Relaxed point defects in Ca3Ti2O7 (Cmc21)

Each is one defect in a periodic cell, named by the atoms that it adds and removes. Nearby atoms may have rearranged, and its site needn't be the most stable one. Unless it was free, the lattice is the bulk crystal's, which may come from another functional.

O in place of one Ti atom (Ca24O57Ti15, charge -6), loosely relaxed in r2SCAN:
96
Lattice="0 0 10.9018 9.6924 2.7029 5.4509 0 10.8114 5.4509" pbc="T T T"
Ca 0.092 4.244 2.617
O 1.676 5.18 4.095
Ca 0.706 1.267 4.593
O 2.453 2.69 4.636
Ca 3.781 1.115 5.429
Ca 0.042 6.651 5.412
O 5.909 1.778 5.54
O 0.026 3.649 5.642
Ti 2.009 4.045 5.728
O 3.897 4.582 5.718
Ca 6.055 4.013 5.865
Ca 3.652 6.826 5.918
O 1.304 10.971 6.182
O 8.033 2.893 6.832
O 1.603 5.696 6.797
O 7.209 5.669 7.121
O 2.162 8.411 7.202
O 2.076 3.031 7.336
Ca 0.202 9.774 7.874
Ca 0.043 4.09 8.12
O 9.366 4.743 8.193
O 3.818 6.453 8.236
Ti 2.03 1.307 8.329
O 5.789 3.658 8.255
O 5.81 8.926 8.28
Ti 7.711 4.095 8.429
Ti 1.923 6.813 8.425
Ti 7.628 9.442 8.399
O 1.994 11.266 8.45
Ca 3.627 4.156 8.526
O 0.034 1.787 8.591
Ca 5.972 6.741 8.741
Ca 3.457 9.613 8.747
O 4.457 11.6 8.65
O 1.584 5.19 9.431
O 7.999 7.834 9.517
O 8.079 2.554 9.574
O 0.982 9.818 9.857
O 7.439 10.607 9.902
O 2.264 2.445 9.993
O 7.332 5.208 9.963
O 2.164 7.696 10.06
O 3.882 4.557 10.843
Ca 0.016 6.64 10.842
O 9.613 11.623 11.003
O 5.911 1.656 11.082
Ti 2.027 4.015 11.072
Ti 7.858 6.705 11.089
O 3.798 9.618 11.113
O 5.881 7.098 11.16
Ti 7.748 12.169 11.153
Ti 1.781 9.402 11.303
Ca 6.07 9.374 11.315
Ca 6.023 3.943 11.354
Ca 3.659 6.775 11.411
O 1.676 11.176 12.056
Ca 3.204 1.213 12.248
O 1.645 5.706 12.204
O 8.113 8.331 12.221
O 8.005 2.852 12.38
O 2.255 3.217 12.669
O 7.649 5.651 12.694
O 7.439 11.038 12.655
O 2.177 8.278 12.826
O 3.868 11.821 13.527
O 5.872 3.88 13.728
O 3.868 6.379 13.744
O 5.895 9.133 13.679
Ti 7.901 4.123 13.829
Ti 1.932 6.704 13.843
Ti 7.828 9.505 13.834
Ca 6.087 6.812 13.945
O 9.678 9.955 13.88
Ca 3.709 9.502 13.954
Ca 6.023 12.217 14.134
Ca 3.667 4.087 14.179
O 1.74 10.457 14.63
O 8.101 7.938 14.909
O 8.106 2.601 15.069
O 7.49 5.271 15.396
O 2.167 7.821 15.394
O 7.539 10.623 15.403
O 5.826 7.326 16.267
Ti 1.955 9.473 16.431
O 3.799 9.874 16.395
Ca 9.51 4.279 16.453
O 9.662 6.522 16.626
Ti 7.646 6.841 16.571
Ti 7.87 12.18 16.601
Ca 5.976 9.607 16.819
O 9.56 11.509 17.164
O 8.021 8.352 17.665
O 7.387 10.919 18.143
O 9.648 9.674 19.433
Ca 9.619 11.987 19.373
Ca 6.306 12.416 19.399

O in place of one Ti atom (Ca24O57Ti15, charge +1, atomic moments summing to 0.9 μB), loosely relaxed in r2SCAN:
96
Lattice="0 0 10.9018 9.6924 2.7029 5.4509 0 10.8114 5.4509" pbc="T T T"
Ca 0.06 3.9 2.719
O 2.63 1.098 3.664
O 1.703 5.12 4.027
O 3.506 3.335 4.891
O 0.067 3.569 5.611
Ti 1.806 4.124 5.732
O 3.9 4.512 5.699
Ti 1.875 9.468 5.697
Ca 6.117 3.911 5.837
Ca 3.621 6.857 5.899
Ca 3.695 1.279 5.986
O 1.533 10.934 6.689
O 8.05 2.867 6.81
O 1.578 5.624 6.774
O 2.179 2.917 7.175
O 7.524 5.578 7.172
O 2.083 8.302 7.21
O 5.764 3.68 8.233
O 5.888 9.124 8.234
O 3.811 6.539 8.279
Ti 1.926 1.329 8.406
Ti 7.766 4.068 8.398
Ti 1.827 6.785 8.433
Ti 7.787 9.402 8.39
O 3.801 11.618 8.422
Ca 6.071 6.761 8.524
Ca 3.609 4.156 8.582
O 9.528 4.361 8.638
Ca 3.687 9.2 8.591
O 1.883 10.805 9.316
O 1.609 5.238 9.476
O 8.106 7.855 9.496
O 7.863 2.487 9.585
O 2.18 2.489 9.897
O 7.37 5.236 9.94
O 2.13 7.954 9.942
O 7.543 10.56 9.925
Ca 9.532 3.948 10.939
Ca 9.647 9.455 10.875
O 3.803 9.797 10.927
O 3.849 4.437 10.994
O 5.856 7.204 10.982
O 0.034 9.219 11.01
O 5.869 12.392 10.991
Ti 1.91 4.018 11.147
Ti 7.669 6.767 11.091
O 9.648 11.735 11.115
Ti 7.773 12.121 11.13
Ca 6.037 3.882 11.221
Ti 1.937 9.423 11.249
Ca 3.632 6.712 11.252
Ca 6.034 9.497 11.332
Ca 3.451 1.273 11.44
O 1.632 11.091 12.125
O 1.662 5.647 12.218
O 8.09 8.292 12.245
O 8.005 2.85 12.288
O 2.18 2.983 12.602
O 7.555 5.616 12.632
O 2.101 8.389 12.711
O 7.518 11.015 12.682
O 3.843 6.547 13.649
Ca 9.674 12.326 13.583
O 5.845 3.701 13.666
Ca 3.659 4.25 13.691
Ca 9.647 6.724 13.692
O 5.869 9.135 13.723
O 3.807 11.728 13.706
Ti 7.728 4.059 13.829
Ti 7.76 9.461 13.84
O 9.681 4.389 13.883
Ti 1.901 6.721 13.873
O 0.019 7.113 13.896
O 9.667 9.911 13.928
Ca 6.065 6.82 14.02
Ca 6.006 12.197 14.04
Ca 3.65 9.419 14.136
O 1.632 10.572 14.911
O 7.995 2.513 14.998
O 8.054 7.905 14.961
O 7.491 5.21 15.354
O 2.134 7.828 15.382
O 7.53 10.574 15.415
Ca 9.67 4.032 16.374
O 5.848 7.121 16.446
Ca 9.664 9.454 16.374
O 3.807 9.719 16.499
O 9.678 6.373 16.578
Ti 7.742 6.76 16.564
Ti 7.718 12.116 16.566
O 5.778 12.344 16.609
Ca 6.045 9.445 16.766
O 8.058 8.291 17.685
O 7.649 10.99 18.125
Ca 9.631 12.181 19.13
Ca 6.137 12.204 19.461

O in place of one Ti atom (Ca24O57Ti15, charge +3, atomic moments summing to 0.9 μB), loosely relaxed in r2SCAN:
96
Lattice="0 0 10.9018 9.6924 2.7029 5.4509 0 10.8114 5.4509" pbc="T T T"
Ca 0.061 4.177 2.625
O 2.52 1.221 3.691
O 1.753 5.113 4.057
O 3.64 3.426 4.979
Ca 0.014 6.757 5.417
Ca 6.087 3.859 5.527
Ti 1.872 9.496 5.711
O 0.077 3.678 5.765
Ti 1.85 4.157 5.757
O 3.938 4.534 5.92
Ca 3.636 6.886 5.926
Ca 3.711 1.268 5.963
O 1.489 10.946 6.723
O 8.082 2.897 6.769
O 1.63 5.646 6.797
O 2.184 2.862 7.142
O 7.374 5.478 7.095
O 2.059 8.308 7.215
Ti 7.564 3.89 8.236
O 3.829 6.546 8.317
O 5.879 9.183 8.266
Ti 1.964 1.31 8.393
Ti 1.851 6.785 8.435
Ti 7.808 9.428 8.37
O 5.775 3.636 8.463
Ca 6.092 6.842 8.476
O 3.712 11.711 8.488
Ca 3.579 4.146 8.559
Ca 3.646 9.282 8.562
O 9.074 4.884 9.114
O 1.724 10.959 9.358
O 7.957 2.451 9.489
O 1.65 5.239 9.503
O 8.11 7.869 9.504
O 7.794 5.174 9.827
O 2.132 2.487 9.881
O 2.117 7.962 9.929
O 7.568 10.546 9.93
O 5.923 6.99 10.87
O 3.802 9.792 10.878
O 3.831 4.329 11.043
O 0.041 9.201 11.035
O 5.884 12.361 10.97
Ti 1.883 3.994 11.145
Ti 7.785 6.855 11.136
O 9.655 11.741 11.076
Ti 7.768 12.054 11.097
Ca 6.052 3.907 11.185
Ca 9.62 4.011 11.206
Ca 3.637 6.635 11.182
Ti 1.965 9.391 11.249
Ca 6.016 9.438 11.275
Ca 3.441 1.308 11.45
O 1.651 5.626 12.224
O 8.045 8.319 12.22
O 1.687 11.025 12.174
O 7.974 2.841 12.253
O 7.537 5.558 12.544
O 2.043 2.963 12.626
O 2.14 8.354 12.708
O 7.554 11.039 12.69
O 3.859 6.485 13.611
Ca 9.664 12.177 13.573
O 5.839 3.681 13.704
Ca 3.629 4.182 13.664
O 5.856 9.16 13.671
O 3.821 11.731 13.717
Ti 7.729 4.043 13.785
O 9.681 4.35 13.788
Ca 9.675 6.701 13.78
Ti 1.975 6.725 13.868
O 0.04 7.053 13.887
Ti 7.746 9.458 13.871
O 9.662 9.842 13.926
Ca 6.065 6.814 13.97
Ca 3.648 9.421 14.147
Ca 5.988 12.05 14.127
O 8.022 7.907 14.944
O 1.639 10.586 14.937
O 7.983 2.517 14.986
O 7.515 5.239 15.268
O 2.161 7.842 15.371
O 7.519 10.569 15.41
Ca 9.683 4.007 16.263
O 5.837 7.159 16.384
Ca 9.662 9.436 16.379
O 9.634 6.379 16.54
Ti 7.691 6.721 16.545
O 3.798 9.757 16.543
Ti 7.771 12.128 16.551
O 5.812 12.357 16.589
Ca 6.041 9.46 16.787
O 8.024 8.237 17.716
O 7.683 10.983 18.11
Ca 9.668 12.138 19.166
Ca 6.131 12.171 19.415

O in place of one Ti atom (Ca24O57Ti15, charge -1, atomic moments summing to 0.9 μB), loosely relaxed in r2SCAN:
96
Lattice="0 0 10.9018 9.6924 2.7029 5.4509 0 10.8114 5.4509" pbc="T T T"
Ca 0.216 3.756 2.817
O 2.883 0.862 3.441
O 1.61 5.225 4.088
O 2.085 2.643 4.636
O 5.807 1.693 5.43
Ti 1.905 4.03 5.732
O 3.82 4.47 5.664
Ti 1.897 9.472 5.695
Ca 3.605 1.386 5.916
Ca 6.045 4.012 5.862
Ca 3.617 6.764 5.902
O 1.52 10.98 6.6
O 7.997 2.888 6.768
O 1.574 5.709 6.831
O 7.558 5.604 7.212
O 2.111 8.366 7.229
O 2.127 2.979 7.311
Ca 0.02 9.731 8.099
O 5.766 3.723 8.227
O 5.942 9.059 8.197
O 3.994 11.275 8.155
O 3.812 6.59 8.306
Ti 1.92 1.354 8.422
Ti 7.749 4.061 8.407
Ti 1.767 6.777 8.382
Ti 7.824 9.399 8.381
Ca 3.606 4.242 8.53
O 9.543 4.228 8.565
Ca 6.098 6.742 8.563
Ca 3.773 8.995 8.679
O 2.063 10.651 9.184
O 7.867 2.455 9.525
O 1.556 5.272 9.495
O 8.139 7.858 9.479
O 2.137 2.473 9.947
O 7.497 10.568 9.916
O 7.435 5.219 9.962
O 2.132 7.942 9.991
O 3.842 4.494 10.837
Ca 9.687 4.102 10.892
O 5.842 7.222 10.927
Ca 9.674 9.416 10.86
O 0.038 9.24 11.038
O 3.826 9.838 10.963
O 5.786 1.623 11.137
Ti 7.716 6.784 11.127
Ti 7.743 12.139 11.114
O 0.021 3.649 11.223
Ti 1.98 4.052 11.174
Ti 1.974 9.418 11.235
O 9.617 11.724 11.159
Ca 6.003 3.967 11.298
O 9.63 6.421 11.259
Ca 3.643 6.708 11.309
Ca 3.474 1.288 11.409
Ca 6.031 9.492 11.353
O 1.634 11.095 12.129
O 8.012 2.927 12.237
O 1.65 5.674 12.21
O 8.024 8.367 12.247
O 2.362 3.051 12.626
O 7.429 5.637 12.664
O 2.159 8.388 12.704
O 7.398 11.045 12.666
Ca 9.666 6.757 13.65
O 5.814 3.672 13.733
O 3.835 6.413 13.702
O 3.795 11.783 13.68
Ti 7.731 4.069 13.835
O 5.841 9.114 13.769
O 9.654 4.423 13.866
Ti 1.915 6.707 13.886
O 0.022 7.178 13.887
Ti 7.732 9.495 13.854
O 9.631 10.004 13.937
Ca 6.043 6.813 14.105
Ca 3.63 9.484 14.115
Ca 5.973 12.239 14.07
Ca 3.62 4.101 14.178
O 1.603 10.575 14.875
O 8.043 2.498 14.95
O 8.077 7.921 14.963
O 7.525 5.208 15.38
O 2.164 7.864 15.372
O 7.484 10.599 15.418
Ca 9.646 4.034 16.327
Ca 9.691 9.494 16.363
O 3.811 9.775 16.417
O 5.874 7.092 16.483
Ti 7.814 6.776 16.598
Ti 7.728 12.168 16.554
Ca 6.038 9.425 16.763
O 8.087 8.34 17.646
O 7.639 11.018 18.102
Ca 9.653 12.208 19.057
Ca 6.168 12.189 19.438

O in place of one Ti atom (Ca24O57Ti15, charge -3, atomic moments summing to 0.9 μB), loosely relaxed in r2SCAN:
96
Lattice="0 0 10.9018 9.6924 2.7029 5.4509 0 10.8114 5.4509" pbc="T T T"
Ca 0.092 4.034 2.71
O 3.951 1.427 3.539
O 1.613 5.181 4.087
O 2.148 2.558 4.624
Ca 0.202 1.322 5.164
Ca 0.011 6.712 5.405
O 5.839 1.699 5.542
Ti 1.919 4.012 5.667
O 3.825 4.453 5.655
Ti 1.936 9.485 5.673
Ca 3.592 1.251 5.868
Ca 6.037 3.996 5.882
Ca 3.61 6.748 5.892
O 1.593 10.954 6.645
O 8.027 2.885 6.797
O 1.567 5.66 6.82
O 7.392 5.624 7.188
O 2.137 8.341 7.225
O 2.107 2.944 7.285
O 4.16 11.396 7.943
Ca 0.098 9.669 8.089
O 5.781 3.695 8.243
O 3.795 6.515 8.281
O 5.834 9.022 8.298
Ti 1.904 1.355 8.398
Ti 7.766 4.097 8.394
O 9.516 4.495 8.371
Ti 1.835 6.747 8.392
Ti 7.739 9.449 8.387
Ca 3.599 4.173 8.529
Ca 6.023 6.756 8.647
Ca 3.581 9.309 8.708
O 8.068 2.482 9.533
O 1.543 5.22 9.472
O 8.059 7.863 9.518
O 1.62 10.451 9.597
O 2.148 2.499 9.933
O 7.471 10.604 9.914
O 7.427 5.196 9.964
O 2.12 7.834 10.012
O 3.847 4.534 10.833
Ca 0.01 1.377 10.999
O 5.827 1.726 10.999
O 5.851 7.118 11.048
Ti 7.774 6.757 11.118
Ti 1.85 9.461 11.091
O 3.826 9.714 11.101
Ti 7.768 12.15 11.137
Ti 1.993 4.055 11.156
O 9.653 6.347 11.199
O 9.641 11.722 11.151
Ca 3.517 1.302 11.299
Ca 6.007 4.027 11.335
Ca 6.058 9.42 11.319
Ca 3.623 6.765 11.354
O 1.609 5.636 12.233
O 8.076 8.335 12.24
O 1.582 11.043 12.249
O 8.019 2.885 12.287
O 2.361 3.009 12.558
O 7.525 5.638 12.7
O 2.133 8.297 12.739
O 7.445 11.015 12.657
Ca 9.687 6.778 13.599
Ca 0.016 9.455 13.644
O 5.853 3.761 13.731
O 3.825 6.353 13.728
O 5.845 9.088 13.703
O 3.812 11.82 13.71
Ti 7.798 4.107 13.853
Ti 1.944 6.759 13.853
Ti 7.746 9.489 13.857
O 9.64 9.962 13.935
O 9.668 4.462 13.986
Ca 6.033 6.793 14.046
Ca 3.619 9.512 13.991
Ca 6.031 12.253 14.038
Ca 3.606 3.986 14.145
O 1.629 10.57 14.908
O 8.075 2.512 14.993
O 8.069 7.913 14.959
O 7.491 5.205 15.411
O 2.14 7.835 15.401
O 7.445 10.603 15.397
Ca 9.689 9.402 16.34
O 5.833 7.15 16.394
O 3.829 9.782 16.368
Ti 7.747 6.764 16.583
Ti 7.752 12.187 16.555
O 9.666 6.388 16.68
O 9.635 11.716 16.735
Ca 6.014 9.436 16.795
O 8.03 8.322 17.684
O 7.457 10.977 18.107
O 9.645 9.813 19.373
Ca 6.245 12.319 19.46

O in place of one Ti atom (Ca24O57Ti15, charge -5, atomic moments summing to 0.9 μB), loosely relaxed in r2SCAN:
96
Lattice="0 0 10.9018 9.6924 2.7029 5.4509 0 10.8114 5.4509" pbc="T T T"
Ca 0.25 3.994 2.745
O 1.654 5.219 4.132
O 2.114 2.615 4.549
Ca 0.205 1.337 5.188
Ca 3.583 1.185 5.49
Ca 0.11 6.786 5.477
O 5.845 1.687 5.56
Ti 1.951 3.964 5.745
O 3.852 4.438 5.687
Ca 6.037 3.98 5.89
Ca 3.611 6.764 5.879
O 7.944 2.853 6.884
O 1.581 5.598 6.876
O 7.368 5.619 7.2
O 2.166 8.247 7.168
O 1.81 10.679 7.186
O 2.11 2.875 7.275
Ca 0.082 4.056 8.21
Ca 0.036 9.59 8.177
O 5.769 3.676 8.274
O 9.47 4.474 8.33
O 3.839 6.464 8.275
O 5.841 9.052 8.346
Ti 1.936 6.835 8.389
Ti 7.754 9.43 8.439
Ti 7.7 4.094 8.477
Ca 3.604 4.186 8.463
Ti 2.038 1.239 8.595
Ca 3.5 9.668 8.583
O 4.137 11.812 8.589
O 0.046 1.74 8.686
Ca 6.021 6.79 8.692
O 1.563 5.266 9.524
O 8.078 7.832 9.509
O 8.021 2.496 9.596
O 1.537 10.487 9.675
O 2.49 2.715 9.831
O 7.419 5.195 10.006
O 2.116 7.876 9.97
O 7.536 10.588 9.973
O 1.681 0.698 10.805
O 3.929 4.666 10.929
Ca 0.064 6.66 10.882
O 5.819 1.741 11.145
Ti 2.126 4.11 11.088
O 5.895 7.135 11.085
O 3.823 9.663 11.086
O 9.667 6.342 11.208
Ti 7.822 6.789 11.162
Ti 1.851 9.506 11.164
O 9.667 11.818 11.213
Ti 7.746 12.156 11.174
Ca 6.059 9.433 11.318
Ca 6.045 4.048 11.435
Ca 3.636 6.884 11.363
Ca 3.534 1.339 11.865
O 8.128 8.361 12.225
O 1.584 11.081 12.203
O 8.073 2.901 12.337
O 1.65 5.672 12.256
O 2.284 3.116 12.601
O 7.605 5.642 12.741
O 2.14 8.254 12.693
O 7.434 11.019 12.697
O 5.899 9.019 13.661
O 3.837 11.69 13.667
O 5.872 3.826 13.799
O 3.86 6.418 13.781
Ti 7.898 4.094 13.911
Ti 1.946 6.748 13.874
Ti 7.774 9.472 13.868
O 9.63 9.947 13.943
Ca 3.703 9.368 13.974
Ca 6.077 6.735 14.08
Ca 5.977 12.231 14.097
Ca 3.612 3.994 14.184
O 1.721 10.191 14.517
O 8.087 7.909 14.964
O 8.058 2.528 15.058
O 2.143 7.844 15.432
O 7.385 10.621 15.409
O 7.515 5.216 15.464
O 5.84 7.181 16.401
O 3.856 9.776 16.414
Ti 1.927 9.625 16.458
Ti 7.762 6.805 16.623
Ti 7.733 12.161 16.603
Ca 9.458 4.216 16.722
O 9.666 6.468 16.69
O 9.602 11.679 16.729
Ca 6.014 9.446 16.852
O 8.019 8.367 17.693
O 7.469 10.988 18.16
Ca 9.6 12.114 19.059
O 9.658 9.806 19.411
Ca 6.184 12.325 19.501

Ca in place of one O atom (Ca25O55Ti16, charge +2), loosely relaxed in r2SCAN:
96
Lattice="0 0 10.9018 9.6924 2.7029 5.4509 0 10.8114 5.4509" pbc="T T T"
Ti 1.887 1.403 2.896
O 0.041 1.754 3.162
O 1.814 5.136 4.035
Ca 4.52 2.845 4.312
O 2.331 2.426 4.557
Ca 0.008 1.343 5.541
Ti 1.961 4.032 5.598
Ti 1.919 9.434 5.647
O 0.054 3.696 5.695
O 5.766 1.8 5.763
O 3.91 4.398 5.763
Ca 3.626 6.712 5.838
Ca 6.161 4.226 6.154
O 1.647 5.593 6.812
O 8.055 2.92 6.864
O 1.746 11.006 6.872
O 2.138 2.84 7.225
O 2.096 8.31 7.231
O 7.604 5.619 7.304
Ca 9.689 6.83 8.198
O 5.855 9.116 8.225
Ca 0.012 9.477 8.175
O 3.802 6.502 8.342
Ti 1.88 6.76 8.335
Ti 1.894 1.351 8.393
Ti 7.735 9.427 8.398
O 5.871 3.798 8.461
Ti 7.83 4.088 8.462
Ca 3.603 4.16 8.489
Ca 6.053 6.789 8.577
Ca 3.619 9.43 8.573
O 8.052 2.48 9.537
O 1.568 5.166 9.515
O 8.019 7.898 9.552
O 1.746 10.595 9.563
O 2.143 2.503 9.926
O 2.053 7.867 9.949
O 7.422 10.671 9.883
O 7.612 5.166 10.027
Ti 1.856 4.051 11.001
O 3.799 4.462 11.012
O 5.885 7.049 10.991
Ca 9.68 9.468 10.979
Ca 3.614 1.219 11.106
Ti 7.768 6.742 11.109
Ti 1.848 9.416 11.054
O 3.824 9.563 11.127
Ti 7.717 12.183 11.102
O 0.021 3.595 11.245
Ca 6.041 3.955 11.167
Ca 3.643 6.854 11.208
O 9.629 11.846 11.208
Ca 6.081 9.362 11.284
Ca 3.56 11.793 11.515
O 7.981 2.828 12.309
O 1.649 5.578 12.286
O 8.06 8.283 12.27
O 1.591 10.961 12.313
O 7.486 10.976 12.618
O 2.267 2.826 12.655
O 7.566 5.614 12.702
O 1.964 8.32 12.701
Ca 3.552 4.542 13.315
O 5.737 3.764 13.627
Ca 9.686 6.783 13.553
Ca -0.001 9.487 13.615
O 3.837 6.711 13.688
Ti 7.752 4.099 13.84
Ti 1.837 6.839 13.831
O 5.873 9.095 13.759
Ti 7.741 9.466 13.809
O 3.806 11.746 13.839
O 9.645 4.394 13.922
O 9.662 9.83 13.879
Ca 6.08 6.812 14.046
Ca 3.631 9.366 13.983
Ca 6.056 12.238 13.957
O 7.942 2.482 14.976
O 8.073 7.879 15.013
O 1.597 10.612 15.049
O 7.506 5.155 15.428
O 2.08 7.87 15.449
O 7.52 10.596 15.35
Ca 9.668 3.964 16.335
Ca 9.671 9.445 16.328
O 3.82 9.689 16.442
O 5.891 7.013 16.531
Ti 7.787 12.128 16.476
O 5.854 12.405 16.54
Ti 7.801 6.775 16.567
O 9.666 11.802 16.568
Ca 6.066 9.373 16.698
O 8.105 8.267 17.726
O 7.67 10.887 18.019
Ca 6.298 12.16 19.095
O 9.662 9.778 19.489

Ca in place of one O atom (Ca25O55Ti16, charge +4), loosely relaxed in r2SCAN:
96
Lattice="0 0 10.9018 9.6924 2.7029 5.4509 0 10.8114 5.4509" pbc="T T T"
Ti 1.908 1.254 3.039
O 0.178 1.879 2.976
O 1.944 5.003 3.978
Ca 4.415 2.972 4.322
O 2.287 2.315 4.708
Ca 0.006 1.394 5.64
O 5.734 1.786 5.591
Ti 1.909 4.037 5.642
O 0.058 3.769 5.659
Ti 1.887 9.507 5.655
Ca 3.618 6.725 5.85
O 3.897 4.394 5.937
Ca 6.171 4.241 6.131
Ca 3.619 1.031 6.197
O 1.633 5.64 6.758
O 1.694 11.063 6.816
O 8.004 2.915 6.862
O 2.014 8.351 7.222
O 2.066 2.885 7.31
O 7.612 5.633 7.295
Ca 9.599 6.963 8.229
O 5.823 9.245 8.202
O 3.775 6.611 8.334
Ti 1.795 6.82 8.292
Ti 7.854 4.135 8.449
Ca 3.638 4.225 8.391
Ti 7.718 9.5 8.385
Ti 1.849 1.393 8.455
O 5.92 3.861 8.481
Ca 6.047 6.858 8.48
Ca 3.619 9.202 8.616
O 1.504 5.161 9.384
O 8.116 2.531 9.534
O 7.914 7.932 9.549
O 1.819 10.54 9.475
O 7.484 10.653 9.903
O 7.727 5.17 10.012
O 2.006 7.85 9.959
O 2.002 2.412 10.08
Ti 1.755 4.153 10.828
O 3.724 4.31 10.937
O 5.846 6.967 10.946
Ca 9.605 9.536 10.988
Ca 3.654 1.217 11.057
Ca 6.054 4.008 11.094
Ti 7.709 6.773 11.092
O 0.001 9.165 11.124
O 3.829 9.601 11.07
Ti 7.678 12.209 11.065
Ca 3.609 6.808 11.187
Ti 1.878 9.38 11.164
Ca 6.077 9.355 11.249
O 9.605 11.877 11.17
O 0.02 3.612 11.309
O 1.665 5.458 12.247
O 7.955 2.885 12.278
O 8.006 8.293 12.257
O 1.645 10.939 12.321
O 7.414 10.988 12.606
O 7.592 5.638 12.675
O 2.001 8.253 12.681
Ca 3.552 4.401 13.182
O 3.631 1.884 13.355
Ca 9.588 6.79 13.51
O 5.758 3.873 13.643
O 3.835 6.589 13.612
Ca 9.645 12.175 13.586
Ti 7.716 4.105 13.835
O 5.83 9.082 13.785
Ti 7.667 9.488 13.812
O 9.62 9.839 13.845
O 9.638 4.375 13.887
Ti 1.912 6.765 13.901
O 3.809 11.825 13.918
Ca 6.048 6.763 14.041
O 0.005 6.933 13.998
Ca 3.595 9.413 14.024
Ca 6.078 12.294 14.004
O 7.91 2.493 14.943
O 8.048 7.905 15.015
O 1.594 10.569 15.008
O 7.545 5.177 15.425
O 2.076 7.839 15.424
O 7.532 10.634 15.351
Ca 9.634 3.991 16.368
Ca 9.609 9.519 16.36
O 3.793 9.677 16.457
Ti 7.81 12.194 16.489
O 5.883 12.434 16.515
Ti 7.794 6.799 16.55
O 5.88 6.988 16.551
Ca 6.056 9.378 16.667
O 8.035 8.3 17.716
O 7.715 10.971 18.056
Ca 6.161 12.249 18.995
Ca 9.652 12.159 19.13

Ca in place of one O atom (Ca25O55Ti16, charge +3, atomic moments summing to 0.4 μB), loosely relaxed in r2SCAN:
96
Lattice="0 0 10.9018 9.6924 2.7029 5.4509 0 10.8114 5.4509" pbc="T T T"
Ti 1.812 1.405 2.917
O 0.052 1.77 3.11
O 1.825 5.132 4.039
Ca 4.518 2.853 4.31
O 2.37 2.392 4.54
Ti 1.939 4.031 5.6
O 5.758 1.781 5.743
O 0.066 3.678 5.672
Ti 1.916 9.439 5.657
O 3.912 4.387 5.756
Ca 3.623 6.707 5.829
Ca 3.569 1.003 6.113
Ca 6.157 4.234 6.128
O 1.657 5.563 6.812
O 8.033 2.918 6.872
O 1.744 11.003 6.884
O 2.145 2.823 7.212
O 2.07 8.29 7.221
O 7.59 5.61 7.305
Ca 9.677 6.863 8.207
O 5.854 9.167 8.222
Ca 0.001 9.458 8.188
O 3.802 6.524 8.336
Ti 1.87 6.753 8.344
Ti 1.879 1.353 8.402
Ti 7.746 9.439 8.404
O 5.864 3.785 8.45
Ti 7.765 4.085 8.466
Ca 3.591 4.167 8.477
Ca 6.052 6.829 8.542
Ca 3.607 9.372 8.556
O 8.045 2.494 9.541
O 1.568 5.167 9.525
O 1.782 10.613 9.538
O 8.007 7.904 9.553
O 2.122 2.51 9.921
O 2.061 7.878 9.936
O 7.439 10.679 9.878
O 7.622 5.155 10.024
Ti 1.86 4.049 11.008
Ca 9.672 4.03 11.023
O 3.798 4.464 11.006
O 5.886 7.048 10.974
Ca 9.682 9.488 10.995
Ca 3.598 1.218 11.075
Ti 7.743 6.751 11.107
Ti 1.866 9.425 11.063
O 3.83 9.582 11.113
Ti 7.721 12.189 11.105
Ca 6.033 3.949 11.181
Ca 3.641 6.847 11.199
O 9.626 11.862 11.209
O 0.027 3.589 11.275
Ca 6.083 9.378 11.276
O 7.982 2.822 12.314
O 1.654 5.57 12.295
O 8.066 8.269 12.268
O 1.595 10.952 12.316
O 7.491 10.966 12.611
O 2.345 2.787 12.666
O 7.559 5.61 12.691
O 1.962 8.316 12.683
Ca 3.556 4.551 13.317
O 5.734 3.748 13.62
Ca 9.679 6.783 13.557
Ca 0.009 9.488 13.625
O 3.838 6.724 13.689
Ti 7.747 4.103 13.841
Ti 1.845 6.838 13.835
O 5.876 9.096 13.756
Ti 7.737 9.461 13.812
O 9.641 4.393 13.91
O 9.662 9.814 13.876
O 3.804 11.747 13.873
Ca 3.63 9.359 13.997
Ca 6.058 12.213 13.957
Ca 6.081 6.814 14.057
O 7.944 2.492 14.979
O 8.071 7.883 15.022
O 1.598 10.619 15.059
O 7.522 10.606 15.342
O 7.51 5.164 15.42
O 2.079 7.881 15.443
Ca 9.657 3.96 16.344
Ca 9.672 9.459 16.342
O 5.894 7.009 16.547
O 3.817 9.686 16.471
O 9.682 11.835 16.52
Ti 7.792 12.131 16.476
Ti 7.807 6.779 16.573
O 5.856 12.386 16.575
Ca 6.068 9.38 16.699
O 8.098 8.266 17.736
O 7.725 10.892 18.014
Ca 6.341 12.16 19.089
O 9.672 9.766 19.495
